Relaxed structures from a DFT study of the gas-phase oxidative addition Co(CO)2(NO) + HI → CoHI(CO)2(NO)

They can include metastable forms and fragments. Learned potentials proposed many of the starting structures.

A free molecule (2 C, 1 Co, 1 H, 1 I, 1 N and 3 O atoms, singlet), relaxed in ωB97X-D3(BJ):
9
pbc="F F F"
Co 0.079 -0.148 -0.073
C -0.739 1.216 -1.022
O -1.241 2.034 -1.62
C 0.597 0.684 1.498
O 0.923 1.172 2.465
H 1.336 0.349 -0.634
I -2.143 -0.847 0.957
N 0.464 -1.707 -0.606
O 0.724 -2.752 -0.966

A free molecule (2 C, 1 Co, 1 H, 1 I, 1 N and 3 O atoms, triplet), relaxed in ωB97X-D3(BJ):
9
pbc="F F F"
Co -0.218 0.178 0.333
C -1.55 -1.053 0.636
O -2.388 -1.785 0.833
C 0.78 1.721 0.127
O 1.372 2.675 -0.001
H -1.289 0.948 -0.356
I 1.378 -0.859 1.981
N 0.572 -0.787 -1.375
O 1.343 -1.037 -2.178

The reactants' complex (2 C, 1 Co, 1 H, 1 I, 1 N and 3 O atoms, singlet), relaxed in ωB97X-D3(BJ):
9
pbc="F F F"
Co -0.025 -0.176 -0.231
C -1.778 -0.712 -0.315
O -2.86 -1.043 -0.453
C -0.122 1.658 -0.256
O -0.173 2.793 -0.338
N 1.086 -0.934 -1.271
O 1.79 -1.41 -2.073
I 0.483 -0.645 2.303
H 1.598 0.469 2.636
